Relaxed structures: amorphous SiO2/HfO2 with an oxide layer of 75% Nd and 25% V

Each slab has the added oxide between SiO2 below and HfO2 above. Learned potentials melted, quenched and relaxed it. DFT then relaxed only its middle, for up to 12 steps.

A slab (Hf24Nd6O110Si24V2), relaxed in r2SCAN:
166
Lattice="10.5 0 0 0 10.5 0 0 0 29" pbc="T T F"
O 9.397 2.346 5.018
O 8.346 4.826 5.025
O 0.727 4.237 5.051
Si 9.644 3.925 5.419
O 1.41 1.772 5.487
O 10.32 10.194 5.508
O 6.551 6.678 5.631
O 3.377 3.662 5.695
Si 10.37 1.303 5.804
Si 1.814 3.294 5.898
O 2.364 9.515 6.012
Si 7.235 5.285 6.141
O 4.699 8.564 6.237
O 6.019 4.172 6.286
Si 0.819 9.331 6.463
O 4.219 6.012 6.556
Si 5.361 7.169 6.623
Si 4.443 4.417 6.679
O 0.429 7.787 6.792
O 9.6 4.135 7.006
Si 3.451 9.07 7.141
O 9.992 1.498 7.385
O 1.483 3.366 7.496
O 7.773 5.666 7.651
O 2.749 7.837 7.978
O 0.869 9.965 7.963
Si 0.24 4.218 8.125
Si 1.226 7.245 8.14
O 4.053 10.207 8.143
O 4.112 3.984 8.203
O 0.948 5.666 8.236
O 5.928 7.349 8.151
Si 10.428 0.563 8.638
Si 7.359 6.802 8.699
O 8.468 7.955 8.879
O 9.104 10.444 9.289
O 5.753 1.069 9.394
Si 4.342 0.316 9.591
O 10.112 3.812 9.569
O 0.839 7.773 9.631
O 0.761 1.466 9.66
Si 4.247 4.257 9.748
O 7.857 2.539 9.891
Si 8.621 9.111 10.025
O 3.26 1.352 10.174
O 4.571 5.795 10.151
O 7.15 6.166 10.177
Si 6.413 2.12 10.417
O 5.449 3.423 10.422
O 2.841 3.98 10.448
O 7.141 9.361 10.618
Si 9.119 3.161 10.716
O 4.528 9.667 10.75
Si 1.78 1.299 10.896
Si 5.837 6.096 11.082
Si 0.33 7.65 11.168
O 9.596 8.739 11.244
O 10.099 6.224 11.369
Si 5.844 9.14 11.501
O 1.581 10.416 11.599
O 8.479 4.308 11.691
O 9.659 2.08 11.77
O 5.609 7.543 11.809
O 6.41 1.466 11.921
Si 2.591 3.876 12.029
O 1.727 2.502 12.096
O 5.935 5.178 12.405
O 1.397 7.798 12.36
O 2.018 5.312 12.473
Si 9.261 5.468 12.526
O 3.87 3.712 13.004
O 6.001 9.602 13.048
O 8.223 6.423 13.297
O 4.098 0.941 13.39
V 5.694 1.009 13.527
Nd 2.286 9.605 13.475
Si 5.285 4.235 13.555
O 10.285 4.715 13.56
Nd 10.147 2.428 13.917
V 1.561 6.111 13.975
O 6.023 2.877 14.088
Nd 6.457 7.306 14.142
O 2.879 7.275 14.537
O 0.945 0.595 14.559
O 0.216 7.069 14.553
O 5.417 5.209 14.858
O 6.142 0.495 15.137
O 1.9 4.952 15.14
O 3.56 9.84 15.741
O 8.451 2.872 15.943
O 8.114 7.907 15.855
Hf 10.15 7.669 16.31
O 5.419 8.141 16.35
O 0.547 2.851 16.371
Nd 6.412 3.642 16.396
Hf 3.244 7.918 16.435
O 1.311 8.696 16.574
Nd 1.652 0.694 16.678
Hf 5.259 10.342 16.839
Hf 1.736 4.31 17.145
O 3.032 2.75 17.224
O 0.274 6.038 17.201
O 3.096 6.022 17.276
O 5.994 1.632 17.505
Hf 7.11 7.799 17.534
Hf 9.456 2.582 17.611
O 9.995 0.675 17.717
O 6.663 5.824 17.774
O 3.635 0.369 18.089
O 6.667 9.608 18.207
O 9.167 7.773 18.275
O 7.724 3.428 18.616
O 0.007 4.047 18.623
O 3.578 8.218 18.566
O 2.601 4.357 19.129
Hf 3.428 2.509 19.222
Hf 10.173 5.931 19.155
Hf 3.236 6.291 19.266
Hf 6.613 1.796 19.38
O 5.299 3.511 19.366
O 1.301 9.356 19.482
Nd 9.668 9.774 19.518
Hf 6.652 5.013 19.597
Hf 3.069 9.882 19.745
O 1.972 1.309 19.928
O 8.394 1.158 19.991
O 8.385 6.001 20.044
O 5.085 6.262 20.023
O 1.359 6.571 19.986
O 4.849 1.074 20.09
O 3.218 2.726 21.638
O 6.718 2.728 21.639
O 10.212 2.73 21.64
O 3.217 7.978 21.65
O 6.719 7.98 21.651
O 10.21 7.981 21.652
O 3.219 0.199 21.835
O 6.72 0.199 21.838
O 10.219 0.201 21.838
O 3.22 5.452 21.841
O 6.721 5.453 21.843
O 10.22 5.454 21.846
Hf 1.469 1.315 22.121
Hf 4.971 1.314 22.121
Hf 8.469 1.317 22.124
Hf 1.47 6.567 22.135
Hf 4.972 6.566 22.135
Hf 8.469 6.57 22.138
Hf 3.22 3.977 23.224
Hf 6.721 3.977 23.226
Hf 10.22 3.978 23.227
Hf 3.22 9.233 23.23
Hf 6.72 9.232 23.233
Hf 10.218 9.234 23.234
O 1.469 2.684 23.592
O 4.969 2.683 23.593
O 8.468 2.685 23.598
O 1.467 7.938 23.605
O 4.968 7.937 23.607
O 8.467 7.938 23.613
O 1.473 5.125 23.658
O 4.97 5.124 23.657
O 8.471 5.126 23.659
O 1.471 10.38 23.652
O 4.968 10.38 23.653
O 8.47 10.381 23.655

A slab (Hf24Nd6O110Si24V2), relaxed in r2SCAN:
166
Lattice="10.5 0 0 0 10.5 0 0 0 30" pbc="T T F"
O 9.19 0.723 5.438
O 6.332 1.3 5.417
O 3.861 0.31 5.58
O 1.359 10.039 5.663
O 3.289 8.157 5.844
O 3.444 5.372 5.996
Si 7.74 1.018 6.191
Si 2.856 9.693 6.226
Si 10.483 0.13 6.309
Si 4.929 1.329 6.27
O 4.402 2.863 6.351
Si 3.821 6.833 6.623
O 5.456 6.79 6.64
Si 3.469 4.04 6.946
O 7.414 4.981 6.91
O 1.947 3.514 6.996
O 8.003 7.577 7.006
O 7.447 10.14 6.973
O 9.841 3.925 7.144
O 0.426 1.409 7.179
O 7.867 2.301 7.178
O 9.927 9.384 7.182
Si 6.879 6.454 7.335
Si 0.567 2.962 7.57
Si 8.284 3.799 7.606
Si 8.409 9.022 7.611
O 5.157 0.792 7.804
O 3.045 9.826 7.856
O 3.082 6.84 8.101
O 3.98 4.497 8.451
O 5.314 8.679 8.624
Si 4.472 10.071 8.63
O 6.716 6.516 8.954
O 0.556 2.949 9.188
O 8.104 3.951 9.197
Si 3.558 5.832 9.235
O 8.279 9.181 9.203
Si 5.82 7.612 9.769
O 9.944 0.549 9.964
O 4.594 6.646 10.146
O 4.241 10.465 10.171
O 1.866 1.027 10.33
O 2.439 5.437 10.305
Si 0.439 1.809 10.362
Si 9.301 9.643 10.374
Si 7.482 3.838 10.721
O 10.263 8.349 10.709
O 3.958 2.486 10.836
O 5.869 4.314 10.88
Si 3.31 1.014 10.979
O 6.33 8.335 11.141
O 7.315 2.241 11.225
Si 4.719 3.566 11.737
O 8.438 9.828 11.726
O 0.069 2.436 11.776
O 8.385 4.588 11.786
Si 2.64 5.861 11.841
O 1.097 6.38 12.117
Si 0.495 7.902 12.078
O 1.615 9.027 12.308
Si 7.007 9.317 12.255
O 3.518 4.528 12.448
O 3.624 7.049 12.355
O 3.23 0.587 12.54
O 6.213 0.203 12.606
Si 6.728 1.767 12.673
O 5.417 2.768 12.993
Nd 9.604 3.599 13.415
O 10.01 7.976 13.388
Si 2.352 10.008 13.366
O 7.261 8.515 13.678
O 7.795 1.992 13.873
Si 3.608 7.327 13.947
O 3.434 8.97 14.097
O 8.541 6.017 14.37
O 2.36 6.399 14.435
V 8.653 7.624 14.423
O 1.422 0.131 14.466
O 1.213 3.461 14.607
O 4.831 7.013 14.918
Nd 3.21 4.26 14.968
O 5.006 0.877 15.591
O 9.235 8.042 16.007
Nd 0.863 1.59 16.059
Nd 7.541 1.414 16.178
Nd 0.925 6.788 16.214
Nd 4.687 8.976 16.15
O 9.365 2.846 16.25
O 9.478 0.148 16.615
O 2.989 2.693 16.654
O 5.682 3.09 16.833
V 4.324 1.593 16.939
O 2.555 8.319 16.866
O 2.439 5.2 17.041
O 9.861 5.401 16.972
O 6.762 9.691 17.051
O 3.093 0.292 17.306
Hf 9.359 9.212 17.876
Hf 9.549 3.902 18.022
O 5.276 0.91 18.371
O 7.769 2.492 18.41
O 0.837 2.602 18.364
O 0.543 7.849 18.425
Hf 2.353 4.076 18.619
O 7.784 7.887 18.576
Hf 2.284 9.263 18.576
Hf 6.159 3.83 18.66
O 4.473 8.509 18.681
O 0.507 10.331 18.847
O 4.197 3.206 18.939
Hf 6.345 9.441 18.992
O 8.026 4.878 19.117
O 5.664 5.717 19.326
O 8.291 10.289 19.293
O 0.462 4.881 19.379
O 2.817 5.657 19.832
O 2.775 0.289 19.976
Hf 7.71 6.619 20.031
Hf 0.939 1.432 20.052
Hf 4.341 1.511 20.144
Hf 0.844 6.673 20.074
Hf 4.302 6.974 20.065
Hf 7.758 1.471 20.165
O 6.033 0.253 20.545
O 6.156 2.845 20.543
O 2.453 8.067 20.463
O 9.599 2.295 20.566
O 2.449 2.721 20.614
O 9.523 7.436 20.619
O 6.136 7.925 20.632
O 0.813 1.478 22.24
O 4.309 1.479 22.242
O 7.812 1.478 22.241
O 0.814 6.729 22.245
O 4.311 6.728 22.246
O 7.809 6.73 22.245
O 0.81 4 22.433
O 4.311 4 22.438
O 7.811 4 22.436
O 0.811 9.25 22.436
O 7.81 9.25 22.439
O 4.314 9.252 22.435
Hf 2.56 2.882 22.726
Hf 6.061 2.883 22.726
Hf 9.561 2.882 22.726
Hf 2.562 8.133 22.729
Hf 6.06 8.131 22.732
Hf 9.561 8.132 22.73
Hf 0.812 0.217 23.822
Hf 4.312 0.217 23.823
Hf 7.812 0.216 23.825
Hf 0.811 5.466 23.824
Hf 4.31 5.466 23.827
Hf 7.811 5.466 23.825
O 2.56 1.506 24.198
O 6.062 1.5 24.193
O 9.561 1.502 24.195
O 2.561 6.757 24.201
O 6.058 6.752 24.201
O 9.561 6.753 24.199
O 2.558 4.315 24.253
O 6.062 4.311 24.255
O 9.562 4.313 24.253
O 2.562 9.566 24.252
O 6.06 9.56 24.26
O 9.562 9.562 24.256

A slab (Hf24Nd6O110Si24V2), relaxed in r2SCAN:
166
Lattice="10.5 0 0 0 10.5 0 0 0 30" pbc="T T F"
O 3.067 4.83 5.454
O 4.667 7.1 5.522
O 5.625 4.54 5.574
O 2.52 8.545 5.649
O 5.421 1.825 5.835
O 1.335 2.779 5.864
O 0.708 10.421 5.907
Si 4.436 5.567 5.968
O 0.04 7.7 5.984
O 4.965 9.688 5.967
O 9.241 5.176 6.095
O 7.597 3.036 6.333
Si 4.02 8.399 6.258
O 3.071 0.876 6.355
Si 5.995 3.208 6.439
Si 1.106 8.886 6.367
Si 1.522 1.25 6.47
Si 2.011 4.146 6.496
Si 4.64 0.647 6.601
Si 10.241 6.297 6.762
O 1.077 5.396 6.95
Si 8.636 4.002 7.064
O 4.352 5.691 7.589
O 9.753 3.099 7.805
O 2.792 3.655 7.849
O 3.855 8.33 7.888
O 1.115 1.322 8.014
O 5.402 3.393 7.963
O 1.316 8.785 7.993
O 5.012 0.699 8.185
O 7.817 4.798 8.22
O 9.558 6.74 8.181
Si 4.153 4.334 8.448
Si 10.461 2.067 8.823
Si 2.661 8.774 8.911
Si 8.626 5.834 9.15
O 9.484 0.98 9.513
Si 4.306 0.685 9.657
O 3.203 1.868 9.829
O 3.243 9.951 9.778
O 7.815 7.077 9.929
O 0.738 2.914 9.969
O 4.017 4.54 10.014
O 2.456 7.553 9.996
O 9.481 5.16 10.371
Si 1.873 2.044 10.743
O 9.513 9.149 10.784
Si 9.901 0.261 10.93
O 5.341 0.67 10.854
O 1.03 0.664 11.127
Si 8.322 8.065 11.146
Si 3.5 4.281 11.531
Si 2.556 7.196 11.551
O 2.496 3.031 11.893
Si 9.041 5.292 11.933
O 2.601 5.602 11.852
O 7.691 4.378 11.98
O 7.226 8.804 12.062
O 9.107 0.886 12.161
O 4.898 4.023 12.306
O 8.831 6.905 12.266
O 3.89 7.731 12.345
O 1.31 7.957 12.316
Nd 6.009 0.065 12.876
Si 6.403 3.941 12.908
O 10.144 4.861 13.045
O 6.703 2.465 13.498
Si 1.362 8.744 13.726
O 1.868 10.307 13.747
O 6.437 5.222 13.928
Si 4.05 7.606 13.973
Nd 8.924 1.683 14.194
O 5.344 8.486 14.311
Nd 7.91 8.138 14.397
O 10.433 8.721 14.503
O 7.672 10.366 14.533
O 4.067 6.047 14.6
O 2.564 8.004 14.594
Si 10.362 4.996 14.68
O 1.396 4.891 15.171
O 9.364 3.833 15.268
V 1.766 0.496 15.417
O 9.769 6.37 15.389
V 5.704 5.645 15.506
O 0.469 1.587 15.592
O 3.106 1.287 15.95
O 7.015 6.58 15.926
O 5.875 4.17 16.253
Hf 2.791 5.627 16.451
Hf 0.011 8.155 16.529
O 1.355 9.78 16.565
O 4.643 6.548 16.882
Nd 8.399 4.979 17.034
O 8.601 8.237 16.995
O 1.512 6.992 17.188
O 3.071 3.915 17.357
Nd 1.342 2.349 17.93
Nd 5.012 2.508 17.934
O 9.862 3.589 18.374
O 7.101 3.617 18.512
O 6.898 1.031 18.637
O 9.755 6.13 18.594
O 10.035 0.93 18.657
O 3.223 1.247 18.702
O 6.853 6.197 18.659
O 10.478 8.608 18.688
O 3.173 6.11 18.83
Hf 5 7.229 18.789
Hf 8.39 7.683 19.011
Hf 8.508 2.232 19.141
O 3.559 8.692 19.125
O 6.388 8.673 19.121
Hf 1.741 7.627 19.223
O 1.488 3.819 19.92
O 4.878 3.772 19.929
Hf 10.169 4.87 20.135
Hf 6.763 4.844 20.215
Hf 10.325 10.18 20.212
Hf 6.793 10.308 20.21
Hf 3.112 10.475 20.205
Hf 3.177 4.761 20.289
O 8.555 9.11 20.376
O 8.513 3.716 20.6
O 5.039 6.281 20.643
O 1.537 9.091 20.562
O 4.988 0.64 20.712
O 1.414 1.054 20.715
O 1.356 6.276 20.682
O 8.404 6.292 20.711
O 8.466 1.036 20.763
O 3.208 5.079 22.358
O 6.708 5.08 22.356
O 10.211 5.081 22.356
O 3.208 10.329 22.356
O 6.71 10.33 22.353
O 10.21 10.331 22.355
O 6.71 2.357 22.549
O 10.211 2.358 22.549
O 6.711 7.606 22.549
O 10.211 7.607 22.55
O 3.21 2.357 22.55
O 3.21 7.606 22.553
Hf 1.46 1.244 22.84
Hf 4.959 1.244 22.838
Hf 8.46 1.245 22.838
Hf 1.459 6.493 22.842
Hf 4.96 6.493 22.841
Hf 8.461 6.494 22.84
Hf 3.21 3.829 23.94
Hf 6.71 3.829 23.939
Hf 10.211 3.829 23.939
Hf 3.211 9.079 23.94
Hf 6.711 9.08 23.937
Hf 10.21 9.081 23.939
O 1.457 5.124 24.316
O 4.96 5.125 24.315
O 8.46 5.123 24.312
O 1.458 10.374 24.313
O 4.961 10.375 24.312
O 8.458 10.374 24.31
O 1.461 2.682 24.364
O 4.96 2.684 24.364
O 8.46 2.682 24.363
O 1.46 7.933 24.365
O 4.962 7.935 24.363
O 8.46 7.933 24.364

A slab (Hf24Nd6O110Si24V2), relaxed in r2SCAN:
166
Lattice="10.5 0 0 0 10.5 0 0 0 29" pbc="T T F"
O 4.816 9.271 5.016
O 5.303 1.534 5.142
O 2.946 6.941 5.239
O 7.318 10.379 5.227
O 1.127 8.597 5.33
O 5.71 4.229 5.443
Si 5.718 0.02 5.59
O 1.994 0.681 5.66
O 5.503 6.865 5.724
Si 4.252 7.87 5.732
O 0.053 6.23 5.806
O 7.854 5.862 5.942
Si 1.434 7.113 5.925
O 9.991 10.393 5.933
Si 5.011 2.874 6.024
O 3.381 3.003 5.99
O 0.699 2.908 6.1
Si 8.499 0.38 6.239
O 8.59 2.023 6.217
Si 6.28 5.552 6.23
Si 1.025 9.971 6.159
Si 2.096 2.129 6.415
Si 9.253 5.872 6.774
Si 9.8 2.844 6.947
O 5.594 0.103 7.213
O 3.852 8.416 7.199
O 9.397 4.352 7.313
O 1.685 7.072 7.544
O 5.571 2.79 7.569
O 1.512 9.627 7.689
O 8.112 10.235 7.682
O 6.005 5.307 7.832
O 2.183 1.842 8.02
O 9.069 6.907 8.038
Si 2.499 8.381 8.08
O 10.091 1.973 8.283
Si 6.66 10.375 8.395
Si 5.738 3.947 8.708
O 6.445 8.857 8.941
Si 0.987 1.725 9.106
O 7.047 3.428 9.502
O 6.265 0.797 9.629
Si 9.518 7.227 9.589
O 2.544 8.551 9.682
O 4.655 4.248 9.892
O 10.402 8.567 9.895
O 1.116 0.368 9.957
O 1.06 2.867 10.248
O 10.307 6.039 10.356
O 8.124 7.42 10.381
Si 6.768 8.263 10.383
Si 1.265 9.315 10.415
O 5.52 7.373 10.828
O 9.074 3.431 10.857
Si 7.504 3.105 11.02
Si 6.297 0.499 11.242
Si 0.021 3.088 11.472
Si 4.72 4.234 11.541
O 7.03 9.516 11.462
O 7.38 1.625 11.668
O 4.887 0.577 11.934
O 6.381 3.993 11.905
Si 0.042 5.957 11.981
O 1.56 9.423 11.999
O 3.585 3.289 12.145
O 0.555 4.404 12.268
O 4.476 5.632 12.373
Si 5.135 7.154 12.399
O 0.222 1.825 12.51
O 1.384 6.682 12.467
Nd 2.91 1.035 12.847
O 9.226 6.388 12.794
O 4.042 8.214 12.87
O 6.536 7.201 13.227
O 8.828 3.279 13.425
Hf 2.178 8.143 13.599
Nd 8.359 8.502 13.836
Si 9.896 2.215 13.969
Nd 7.569 5.035 13.965
Nd 2.332 4.455 14.079
O 9.091 0.938 14.618
O 3.397 2.364 14.62
O 0.173 8.076 14.609
O 2.398 9.89 14.685
O 2.94 6.649 14.781
O 0.631 2.774 14.863
O 5.902 5.551 15.449
O 0.56 5.378 15.527
O 8.527 6.773 15.488
O 7.073 9.75 15.507
V 10.263 6.862 15.819
O 6.192 2.555 15.906
O 8.619 3.43 16.105
Hf 7.941 1.562 16.228
Hf 4.355 6.483 16.204
Hf 4.293 2.46 16.352
O 4.514 8.546 16.41
O 3.472 4.422 16.473
Hf 2.879 9.995 16.635
O 4.644 0.417 16.702
V 6.069 9.611 16.87
Nd 0.23 3.502 17.106
O 2.422 1.415 17.315
O 0.082 7.508 17.301
Nd 7.394 4.899 17.471
O 9.489 1.343 17.578
O 6.789 0.546 17.729
O 2.868 6.559 17.821
O 6.668 8.392 17.894
O 9.568 5.282 18.038
O 5.388 5.94 17.983
O 2.062 9.261 18.256
O 4.461 2.939 18.496
Hf 3.498 4.77 18.577
O 7.163 3.228 18.862
O 1.904 3.627 18.969
O 9.403 8.918 19.038
Hf 9.672 6.944 19.223
Hf 9.541 0.288 19.268
Hf 2.582 1.753 19.358
Hf 6.143 1.754 19.438
Hf 2.62 7.769 19.433
Hf 5.848 7.262 19.486
O 4.421 8.574 19.554
O 7.74 6.378 19.783
O 0.878 0.817 19.919
O 7.77 0.7 20.041
O 4.285 0.892 19.968
O 0.953 6.511 19.95
O 4.172 6.004 20.054
O 2.569 2.124 21.6
O 6.065 2.12 21.601
O 9.569 2.119 21.606
O 2.571 7.373 21.607
O 6.067 7.37 21.61
O 9.566 7.369 21.61
O 2.564 4.847 21.802
O 6.065 4.846 21.801
O 9.57 4.843 21.801
O 2.565 10.098 21.805
O 6.068 10.092 21.8
O 9.566 10.094 21.797
Hf 0.815 0.71 22.087
Hf 4.318 0.707 22.088
Hf 7.816 0.708 22.087
Hf 0.816 5.958 22.094
Hf 4.315 5.96 22.095
Hf 7.819 5.959 22.092
Hf 2.566 3.37 23.187
Hf 6.065 3.372 23.185
Hf 9.567 3.373 23.188
Hf 2.566 8.623 23.192
Hf 6.067 8.621 23.192
Hf 9.567 8.626 23.189
O 0.824 2.077 23.56
O 4.318 2.077 23.559
O 7.809 2.08 23.557
O 0.815 4.517 23.62
O 4.312 4.517 23.616
O 7.818 4.519 23.612
O 0.823 7.33 23.564
O 4.317 7.327 23.569
O 7.818 7.329 23.565
O 0.812 9.771 23.614
O 4.318 9.767 23.613
O 7.817 9.771 23.613

A slab (Hf24Nd6O110Si24V2), relaxed in r2SCAN:
166
Lattice="10.5 0 0 0 10.5 0 0 0 29" pbc="T T F"
O 3.835 1.949 5.074
O 5.42 7.312 5.073
O 7.179 9.641 5.235
O 4.566 9.791 5.157
O 4.214 4.76 5.321
O 2.009 0.063 5.508
O 2.869 7.014 5.612
O 0.617 8.298 5.565
Si 5.799 8.831 5.639
O 9.753 10.49 5.566
Si 3.579 0.453 5.717
O 0.619 5.64 5.7
Si 4.319 6.324 5.817
O 7.817 1.751 5.924
Si 3.627 3.347 5.92
Si 8.202 0.136 6.047
O 2.006 3.444 6.098
Si 0.658 9.84 6.062
O 9.778 3.491 6.208
Si 1.352 7.005 6.161
Si 0.667 4.243 6.531
Si 8.435 2.931 6.908
O 5.976 8.555 7.232
O 3.978 0.544 7.295
O 4.425 3.103 7.316
O 7.401 4.099 7.431
O 4.625 6.351 7.419
O 8.092 10.269 7.641
O 0.725 9.852 7.671
O 1.272 7.04 7.794
O 0.771 4.534 8.129
Si 4.677 1.736 8.154
Si 5.634 7.336 8.245
O 8.822 2.155 8.275
O 6.238 1.427 8.478
Si 7.788 0.97 8.69
O 6.863 6.361 8.695
Si 7.139 4.787 8.884
Si 1.208 5.882 8.919
Si 0.991 9.857 9.223
O 4.805 7.837 9.504
O 0.998 0.914 9.685
O 4.041 1.799 9.684
O 5.924 4.114 9.746
O 2.542 5.497 9.75
O 2.353 9.077 9.67
O 10.151 9.086 9.756
O 8.362 4.841 9.957
O 0.223 6.464 10.053
O 8.001 0.527 10.213
Si 3.758 8.667 10.408
Si 10.098 7.786 10.731
O 4.634 9.987 10.764
O 1.722 3.297 11.039
O 8.56 7.336 11.038
Si 4.137 0.985 11.121
Si 1.336 1.688 11.067
Si 2.555 4.738 11.188
Si 5.688 4.469 11.326
Si 8.172 5.761 11.312
O 4.103 4.531 11.584
O 6.494 5.937 11.583
O 2.604 0.915 11.696
O 3.56 7.844 11.761
O 0.055 1.641 12.034
O 0.225 8.453 12.042
Nd 8.957 10.408 12.105
O 4.982 1.469 12.376
O 6.41 3.592 12.432
O 1.709 5.439 12.362
O 8.965 5.046 12.472
Nd 0.141 3.803 13.135
Nd 5.616 7.702 13.178
Nd 1.857 7.591 13.417
O 7.688 1.191 13.633
O 7.802 8.669 13.621
Hf 5.889 2.386 13.907
O 3.83 6.296 13.944
O 9.909 7.014 14.211
O 3.872 9.113 14.178
Si 9.028 8.348 14.644
O 10.073 9.624 14.633
O 10.026 2.046 14.719
O 4.659 3.749 14.813
O 6.151 6.283 14.942
Si 8.441 1.79 14.961
V 4.681 5.468 15.149
O 2.131 0.575 15.183
O 0.86 4.587 15.247
O 4.951 0.879 15.287
O 7.459 3.012 15.312
V 3.669 10.278 15.386
O 1.543 7.448 15.725
Hf 10.43 6.121 15.932
Hf 0.312 0.533 16.021
O 8.551 0.684 16.173
O 8.635 7.897 16.189
O 3.879 5.709 16.644
O 3.455 9.361 16.869
Nd 2.28 3.937 17.276
O 9.215 5.242 17.322
O 0.703 2.111 17.362
O 6.249 9.486 17.428
O 0.719 9.502 17.461
Hf 2.108 7.875 17.572
O 6.186 2.605 17.656
O 1.139 6.006 17.696
Hf 7.244 0.768 17.794
O 6.607 5.994 17.785
Hf 7.493 7.934 17.933
Hf 7.652 4.108 18.11
O 8.591 2.212 18.353
O 8.477 9.865 18.6
O 3.643 1.267 18.676
O 3.697 7.432 18.759
O 3.895 4.283 18.912
Nd 4.572 9.646 19.049
Hf 5.059 5.989 19.12
O 9.114 7.49 19.071
Hf 10.356 2.48 19.204
Hf 4.929 2.557 19.241
Hf 10.236 5.812 19.207
Hf 10.258 9.361 19.256
O 1.088 4.099 19.523
O 6.248 0.82 19.647
O 9.014 4.28 19.616
O 1.109 7.801 19.582
O 0.63 0.677 19.733
O 6.352 4.269 19.712
O 6.26 7.728 19.653
O 5.097 2.482 21.332
O 10.351 2.466 21.333
O 5.1 5.972 21.332
O 10.355 5.969 21.334
O 5.099 9.47 21.325
O 10.348 9.475 21.328
O 2.376 2.476 21.531
O 7.625 2.475 21.527
O 2.378 5.973 21.528
O 7.63 5.97 21.521
O 2.376 9.474 21.52
O 7.622 9.471 21.531
Hf 1.26 0.723 21.814
Hf 6.513 0.724 21.813
Hf 1.263 4.224 21.819
Hf 6.509 4.224 21.817
Hf 1.263 7.724 21.811
Hf 6.512 7.719 21.813
Hf 3.846 2.475 22.918
Hf 9.097 2.471 22.915
Hf 3.848 5.974 22.917
Hf 9.096 5.97 22.915
Hf 3.846 9.473 22.908
Hf 9.099 9.471 22.913
O 2.699 0.722 23.339
O 5.139 0.725 23.28
O 7.95 0.724 23.341
O 10.39 0.719 23.287
O 2.699 4.227 23.349
O 5.14 4.227 23.292
O 7.948 4.224 23.343
O 10.389 4.219 23.289
O 2.699 7.727 23.338
O 5.14 7.724 23.284
O 7.95 7.717 23.341
O 10.39 7.726 23.281
